Relaxed crystal structures

Sr2FeSbO6 (C2/m), relaxed in r2SCAN:
{"group": "C2/m", "cell": {"a": 9.702, "b": 5.599, "c": 5.633, "beta": 125.48}, "sites": [["Sr", "4i", 0.2502, 0, 0.7478], ["Fe", "2a", 0, 0, 0], ["Sb", "2d", 0, 0.5, 0.5], ["O", "4i", 0.2518, 0, 0.2018], ["O", "8j", 0.0261, 0.2515, 0.2783]]}

Sr2FeNbO6 (C2/m), relaxed in r2SCAN:
{"group": "C2/m", "cell": {"a": 9.717, "b": 5.609, "c": 5.64, "beta": 125.5}, "sites": [["Sr", "4i", 0.2504, 0, 0.7476], ["Fe", "2a", 0, 0, 0], ["Nb", "2d", 0, 0.5, 0.5], ["O", "4i", 0.2521, 0, 0.2007], ["O", "8j", 0.0268, 0.2517, 0.2792]]}

Sr2TiIrO6 (C2/m), relaxed in r2SCAN:
{"group": "C2/m", "cell": {"a": 9.604, "b": 5.536, "c": 5.563, "beta": 125.38}, "sites": [["Sr", "4i", 0.2502, 0, 0.7495], ["Ir", "2a", 0, 0, 0], ["Ti", "2d", 0, 0.5, 0.5], ["O", "4i", 0.2526, 0, 0.2198], ["O", "8j", 0.0168, 0.2523, 0.2696]]}

Sr2OsSbO6 (P21/c), relaxed in r2SCAN:
{"group": "P2_1/n", "cell": {"a": 5.775, "b": 5.875, "c": 8.206, "beta": 90.35}, "sites": [["Sr", "4e", 0.9902, 0.0425, 0.2501], ["Sb", "2c", 0, 0.5, 0], ["Os", "2b", 0.5, 0, 0], ["O", "4e", 0.0821, 0.474, 0.2666], ["O", "4e", 0.6899, 0.275, 0.0459], ["O", "4e", 0.2245, 0.1942, 0.9589]]}

Sr2FeAsO6 (Fm-3m), relaxed in r2SCAN:
{"group": "Fm-3m", "cell": {"a": 7.694}, "sites": [["Sr", "8c", 0.25, 0.25, 0.25], ["Fe", "4a", 0, 0, 0], ["As", "4b", 0.5, 0.5, 0.5], ["O", "24e", 0.2604, 0, 0]]}

Sr2CoTiO6 (Fm-3m), relaxed in r2SCAN:
{"group": "Fm-3m", "cell": {"a": 7.64}, "sites": [["Sr", "8c", 0.25, 0.25, 0.25], ["Co", "4a", 0, 0, 0], ["Ti", "4b", 0.5, 0.5, 0.5], ["O", "24e", 0.2453, 0, 0]]}

Sr2BiFeO6 (P21/c), relaxed in r2SCAN:
{"group": "P2_1/n", "cell": {"a": 5.725, "b": 5.734, "c": 8.056, "beta": 90.16}, "sites": [["Sr", "4e", 0.9943, 0.028, 0.2507], ["Bi", "2c", 0, 0.5, 0], ["Fe", "2b", 0.5, 0, 0], ["O", "4e", 0.0642, 0.4879, 0.2578], ["O", "4e", 0.711, 0.2757, 0.0346], ["O", "4e", 0.2245, 0.2116, 0.9662]]}

Sr2FeVO6 (Fm-3m), relaxed in r2SCAN:
{"group": "Fm-3m", "cell": {"a": 7.741}, "sites": [["Sr", "8c", 0.25, 0.25, 0.25], ["Fe", "4a", 0, 0, 0], ["V", "4b", 0.5, 0.5, 0.5], ["O", "24e", 0.2578, 0, 0]]}

Sr2BiRuO6 (P21/c), relaxed in r2SCAN:
{"group": "P2_1/n", "cell": {"a": 5.798, "b": 5.944, "c": 8.267, "beta": 90.44}, "sites": [["Sr", "4e", 0.9882, 0.0467, 0.2497], ["Bi", "2c", 0, 0.5, 0], ["Ru", "2b", 0.5, 0, 0], ["O", "4e", 0.0887, 0.4683, 0.2719], ["O", "4e", 0.682, 0.2722, 0.0512], ["O", "4e", 0.2263, 0.1869, 0.9568]]}
